Relaxed structures: Li3AcAs2

In Li3AcAs2, every Ac atom was replaced by Sc, Y, La or Lu. Each began in the structure of Li3AcAs2, and the atoms and the lattice relaxed within its symmetry.

Li3AcAs2 (P-3m1), relaxed in r2SCAN+SOC:
{"group": "P-3m1", "cell": {"a": 4.425, "c": 7.257}, "sites": [["Ac", "1b", 0, 0, 0.5], ["As", "2d", "1/3", "2/3", 0.7677], ["Li", "1a", 0, 0, 0], ["Li", "2d", "1/3", "2/3", 0.1333]]}

Li3AcAs2 (P-3m1), relaxed in HSE06:
{"group": "P-3m1", "cell": {"a": 4.413, "c": 7.235}, "sites": [["Ac", "1b", 0, 0, 0.5], ["As", "2d", "1/3", "2/3", 0.7677], ["Li", "1a", 0, 0, 0], ["Li", "2d", "1/3", "2/3", 0.1337]]}

Li3AcAs2 (P-3m1), relaxed in HSE12:
{"group": "P-3m1", "cell": {"a": 4.413, "c": 7.235}, "sites": [["Ac", "1b", 0, 0, 0.5], ["As", "2d", "1/3", "2/3", 0.7677], ["Li", "1a", 0, 0, 0], ["Li", "2d", "1/3", "2/3", 0.1334]]}

Li3ScAs2 (P-3m1), relaxed in r2SCAN+SOC:
{"group": "P-3m1", "cell": {"a": 4.125, "c": 6.495}, "sites": [["As", "2d", "1/3", "2/3", 0.7394], ["Li", "1a", 0, 0, 0], ["Li", "2d", "1/3", "2/3", 0.1562], ["Sc", "1b", 0, 0, 0.5]]}

Li3ScAs2 (P-3m1), relaxed in HSE06:
{"group": "P-3m1", "cell": {"a": 4.117, "c": 6.48}, "sites": [["As", "2d", "1/3", "2/3", 0.7392], ["Li", "1a", 0, 0, 0], ["Li", "2d", "1/3", "2/3", 0.1551], ["Sc", "1b", 0, 0, 0.5]]}

Li3ScAs2 (P-3m1), relaxed in HSE12:
{"group": "P-3m1", "cell": {"a": 4.113, "c": 6.481}, "sites": [["As", "2d", "1/3", "2/3", 0.7391], ["Li", "1a", 0, 0, 0], ["Li", "2d", "1/3", "2/3", 0.1546], ["Sc", "1b", 0, 0, 0.5]]}

Li3YAs2 (P-3m1), relaxed in r2SCAN:
{"group": "P-3m1", "cell": {"a": 4.222, "c": 6.783}, "sites": [["As", "2d", "1/3", "2/3", 0.7514], ["Li", "1a", 0, 0, 0], ["Li", "2d", "1/3", "2/3", 0.1467], ["Y", "1b", 0, 0, 0.5]]}

Li3YAs2 (P-3m1), relaxed in r2SCAN+SOC:
{"group": "P-3m1", "cell": {"a": 4.222, "c": 6.783}, "sites": [["As", "2d", "1/3", "2/3", 0.7514], ["Li", "1a", 0, 0, 0], ["Li", "2d", "1/3", "2/3", 0.1467], ["Y", "1b", 0, 0, 0.5]]}

Li3YAs2 (P-3m1), relaxed in HSE12:
{"group": "P-3m1", "cell": {"a": 4.211, "c": 6.765}, "sites": [["As", "2d", "1/3", "2/3", 0.7515], ["Li", "1a", 0, 0, 0], ["Li", "2d", "1/3", "2/3", 0.1462], ["Y", "1b", 0, 0, 0.5]]}

Li3LaAs2 (P-3m1), relaxed in r2SCAN+SOC:
{"group": "P-3m1", "cell": {"a": 4.348, "c": 7.061}, "sites": [["As", "2d", "1/3", "2/3", 0.7608], ["La", "1b", 0, 0, 0.5], ["Li", "1a", 0, 0, 0], ["Li", "2d", "1/3", "2/3", 0.1387]]}

Li3LaAs2 (P-3m1), relaxed in HSE12:
{"group": "P-3m1", "cell": {"a": 4.334, "c": 7.039}, "sites": [["As", "2d", "1/3", "2/3", 0.7609], ["La", "1b", 0, 0, 0.5], ["Li", "1a", 0, 0, 0], ["Li", "2d", "1/3", "2/3", 0.1387]]}

Li3LuAs2 (P-3m1), relaxed in PBEsol:
{"group": "P-3m1", "cell": {"a": 4.15, "c": 6.587}, "sites": [["As", "2d", "1/3", "2/3", 0.7456], ["Li", "1a", 0, 0, 0], ["Li", "2d", "1/3", "2/3", 0.1517], ["Lu", "1b", 0, 0, 0.5]]}

Li3LuAs2 (P-3m1), relaxed in r2SCAN+SOC:
{"group": "P-3m1", "cell": {"a": 4.175, "c": 6.667}, "sites": [["As", "2d", "1/3", "2/3", 0.7462], ["Li", "1a", 0, 0, 0], ["Li", "2d", "1/3", "2/3", 0.1499], ["Lu", "1b", 0, 0, 0.5]]}

Li3LuAs2 (P-3m1), relaxed in HSE06:
{"group": "P-3m1", "cell": {"a": 4.18, "c": 6.679}, "sites": [["As", "2d", "1/3", "2/3", 0.7478], ["Li", "1a", 0, 0, 0], ["Li", "2d", "1/3", "2/3", 0.1488], ["Lu", "1b", 0, 0, 0.5]]}

Li3LuAs2 (P-3m1), relaxed in HSE12:
{"group": "P-3m1", "cell": {"a": 4.178, "c": 6.681}, "sites": [["As", "2d", "1/3", "2/3", 0.7479], ["Li", "1a", 0, 0, 0], ["Li", "2d", "1/3", "2/3", 0.1484], ["Lu", "1b", 0, 0, 0.5]]}

Li3YAs2 (P-3m1), held on the lattice of Li3AcAs2, relaxed in r2SCAN (doubtful):
{"group": "P-3m1", "cell": {"a": 4.428, "c": 7.261}, "sites": [["As", "2d", "1/3", "2/3", 0.7425], ["Li", "1a", 0, 0, 0], ["Li", "2d", "1/3", "2/3", 0.1602], ["Y", "1b", 0, 0, 0.5]]}

Li3YAs2 (started in P-3m1), held on the lattice of Li3AcAs2, relaxed in PBEsol:
{"group": "C2/m", "cell": {"a": 7.59, "b": 4.383, "c": 7.17, "beta": 90.02}, "sites": [["As", "4i", 0.1667, 0.5, 0.7416], ["Li", "2a", 0, 0, 0], ["Li", "4i", 0.1666, 0.5, 0.1602], ["Y", "2c", 0, 0, 0.5]]}

Li3YAs2 (P-3m1), held on the lattice of Li3AcAs2, relaxed in r2SCAN+SOC:
{"group": "P-3m1", "cell": {"a": 4.425, "c": 7.256}, "sites": [["As", "2d", "1/3", "2/3", 0.7426], ["Li", "1a", 0, 0, 0], ["Li", "2d", "1/3", "2/3", 0.16], ["Y", "1b", 0, 0, 0.5]]}

Li3YAs2 (P-3m1), held on the lattice of Li3AcAs2, relaxed in HSE06:
{"group": "P-3m1", "cell": {"a": 4.413, "c": 7.234}, "sites": [["As", "2d", "1/3", "2/3", 0.7432], ["Li", "1a", 0, 0, 0], ["Li", "2d", "1/3", "2/3", 0.1582], ["Y", "1b", 0, 0, 0.5]]}

Li3YAs2 (P-3m1), held on the lattice of Li3AcAs2, relaxed in HSE12:
{"group": "P-3m1", "cell": {"a": 4.413, "c": 7.234}, "sites": [["As", "2d", "1/3", "2/3", 0.7431], ["Li", "1a", 0, 0, 0], ["Li", "2d", "1/3", "2/3", 0.1581], ["Y", "1b", 0, 0, 0.5]]}
